Relaxed surfaces of LuAlO3 (Pnma)

Miller indices refer to the conventional cell with roughly a = 5.4 Å, b = 7.4 Å, c = 5.1 Å. A slab's termination, or an adsorbate's site, needn't be the most stable one. Unless it was free, the lattice is the bulk crystal's, which may come from another functional.

A (010) slab (16 Al, 16 Lu and 48 O atoms), relaxed in r2SCAN+rVV10:
80
Lattice="7.3685 0 0 0.3255 7.3613 0 0 0 29.831" pbc="T T F"
Lu 5.867 1.421 7.336
O 4.639 3.072 7.381
O 0.513 7.312 7.612
O 0.52 3.722 7.702
Lu 1.531 5.461 7.694
O 4.931 7.35 8.093
Al 4.191 3.654 8.935
O 3.067 5.012 9.025
O 6.752 1.848 9.235
Al 7.289 3.652 9.322
Al 0.182 0.217 9.414
Al 3.648 0.333 9.445
O 0.477 5.637 9.685
O 1.908 0.38 9.794
O 3.92 2.052 9.861
O 5.655 4.114 9.854
O 0.484 3.302 11.101
Lu 2.326 5.707 11.086
O 4.322 6.908 11.086
O 6.9 0.28 11.193
Lu 5.753 2.208 11.254
Lu 6.12 5.692 11.274
Lu 2.273 2.098 11.363
O 3.396 3.955 11.433
O 1.91 0.359 12.672
O 4.172 1.823 12.747
O 5.777 4.055 12.72
O 0.678 5.52 12.663
Al 0.067 0.017 13.007
Al 0.216 3.711 13.075
Al 3.883 3.724 13.13
Al 4.034 7.357 13.057
O 7.147 1.875 13.367
O 5.884 6.996 13.383
O 2.013 3.321 13.504
O 3.648 5.569 13.486
Lu 5.483 1.561 14.839
O 3.49 0.498 14.884
Lu 1.646 1.684 14.941
O 4.371 3.448 14.905
O 7.342 4.16 14.911
Lu 1.918 5.28 14.877
Lu 5.536 5.384 14.896
O 0.787 7.147 14.855
O 3.578 5.523 16.307
O 5.897 7.073 16.286
O 7.098 1.88 16.366
O 2.037 3.351 16.419
Al 3.743 0.026 16.658
Al 7.367 0.017 16.719
Al 3.901 3.712 16.708
Al 0.193 3.729 16.763
O 1.847 0.391 17.02
O 4.15 1.893 17.074
O 5.727 4.1 17.133
O 0.628 5.563 17.082
Lu 2.374 5.838 18.411
O 4.275 6.89 18.354
Lu 2.307 1.959 18.521
Lu 5.801 2.171 18.51
O 0.432 3.183 18.583
O 6.934 0.315 18.678
O 3.501 4.004 18.691
Lu 5.969 5.731 18.701
O 2.065 0.13 19.909
O 4.208 1.77 19.933
O 0.632 5.556 19.975
O 5.829 3.889 20.103
Al 0.664 7.297 20.32
Al 0.397 3.838 20.365
O 1.99 2.969 20.545
Al 3.815 3.42 20.466
Al 3.677 0.325 20.84
O 5.307 6.5 20.759
O 7.397 0.916 21.664
O 3.916 4.011 22.088
Lu 5.695 4.949 22.091
O 7.506 3.861 22.17
O 3.108 0.792 22.394
Lu 1.519 2.098 22.439

A (010) slab (24 Al, 24 Lu and 72 O atoms), relaxed in r2SCAN+rVV10 with the first 48 atoms held:
120
Lattice="7.3685 0 0 0.3255 7.3613 0 0 0 37.1265" pbc="T T F"
O 3.456 0.448 14.915
Lu 5.421 1.552 14.915
Lu 1.627 1.667 14.915
O 4.284 3.433 14.915
O 7.303 4.129 14.915
Lu 1.9 5.232 14.915
Lu 5.474 5.347 14.915
O 0.763 7.114 14.915
O 7.086 1.847 16.381
O 1.995 3.317 16.381
O 3.564 5.527 16.381
O 5.842 6.997 16.381
Al 0 0 16.739
Al 3.684 0 16.739
Al 0.163 3.681 16.739
Al 3.847 3.681 16.739
O 1.852 0.364 17.097
O 4.13 1.834 17.097
O 5.699 4.045 17.097
O 0.608 5.515 17.097
O 6.931 0.248 18.563
Lu 2.22 2.014 18.563
Lu 5.794 2.129 18.563
O 0.391 3.233 18.563
O 3.41 3.928 18.563
Lu 6.067 5.695 18.563
Lu 2.273 5.81 18.563
O 4.238 6.913 18.563
O 1.852 0.364 20.029
O 4.13 1.834 20.029
O 5.699 4.045 20.029
O 0.608 5.515 20.029
Al 0 0 20.387
Al 3.684 0 20.387
Al 0.163 3.681 20.387
Al 3.847 3.681 20.387
O 7.086 1.847 20.745
O 1.995 3.317 20.745
O 3.564 5.527 20.745
O 5.842 6.997 20.745
O 3.456 0.448 22.211
Lu 5.421 1.552 22.211
Lu 1.627 1.667 22.211
O 4.284 3.433 22.211
O 7.303 4.129 22.211
Lu 1.9 5.232 22.211
Lu 5.474 5.347 22.211
O 0.763 7.114 22.211
Lu 5.821 1.398 7.366
O 4.593 3.049 7.415
O 0.47 7.288 7.641
O 0.48 3.695 7.733
Lu 1.488 5.437 7.723
O 4.889 7.323 8.122
Al 4.145 3.634 8.97
O 3.028 5.001 9.05
O 6.708 1.822 9.264
Al 0.137 0.192 9.443
Al 7.241 3.625 9.351
Al 3.605 0.305 9.473
O 0.433 5.612 9.715
O 1.864 0.354 9.825
O 3.878 2.023 9.888
O 5.611 4.091 9.883
O 0.432 3.274 11.131
Lu 2.282 5.689 11.118
O 4.28 6.888 11.12
O 6.858 0.256 11.227
Lu 5.709 2.175 11.285
Lu 6.079 5.67 11.3
Lu 2.225 2.072 11.383
O 3.35 3.931 11.439
O 1.863 0.347 12.716
O 5.726 4.031 12.743
O 0.632 5.501 12.69
O 4.123 1.801 12.775
Al 0.167 3.688 13.094
Al 3.837 3.7 13.134
Al 3.997 7.335 13.091
Al 0.341 7.352 13.054
O 7.09 1.847 13.409
O 5.845 6.973 13.429
O 1.964 3.299 13.497
O 3.6 5.544 13.5
O 3.546 5.497 23.63
O 5.86 7.032 23.626
O 7.062 1.851 23.697
O 1.995 3.321 23.717
Al 3.855 3.685 24.032
Al 4.028 7.35 23.992
Al 7.668 7.35 24.035
Al 7.522 3.696 24.072
O 1.819 0.359 24.351
O 4.118 1.861 24.383
O 5.687 4.069 24.436
O 0.592 5.526 24.41
Lu 2.331 5.812 25.743
O 4.238 6.854 25.688
Lu 2.263 1.927 25.842
Lu 5.77 2.142 25.826
O 0.396 3.159 25.9
O 6.908 0.29 26.007
O 3.453 3.967 25.995
Lu 5.947 5.709 26.008
O 2.03 0.104 27.238
O 4.172 1.744 27.243
O 0.599 5.527 27.301
O 5.788 3.865 27.411
Al 0.361 3.809 27.684
Al 0.627 7.269 27.653
Al 3.78 3.394 27.776
O 1.954 2.94 27.863
O 5.294 6.485 28.076
Al 3.651 0.299 28.156
O 7.37 0.881 29.004
O 3.875 3.997 29.393
Lu 5.66 4.927 29.403
O 7.464 3.828 29.485
O 3.087 0.773 29.711
Lu 1.492 2.072 29.76
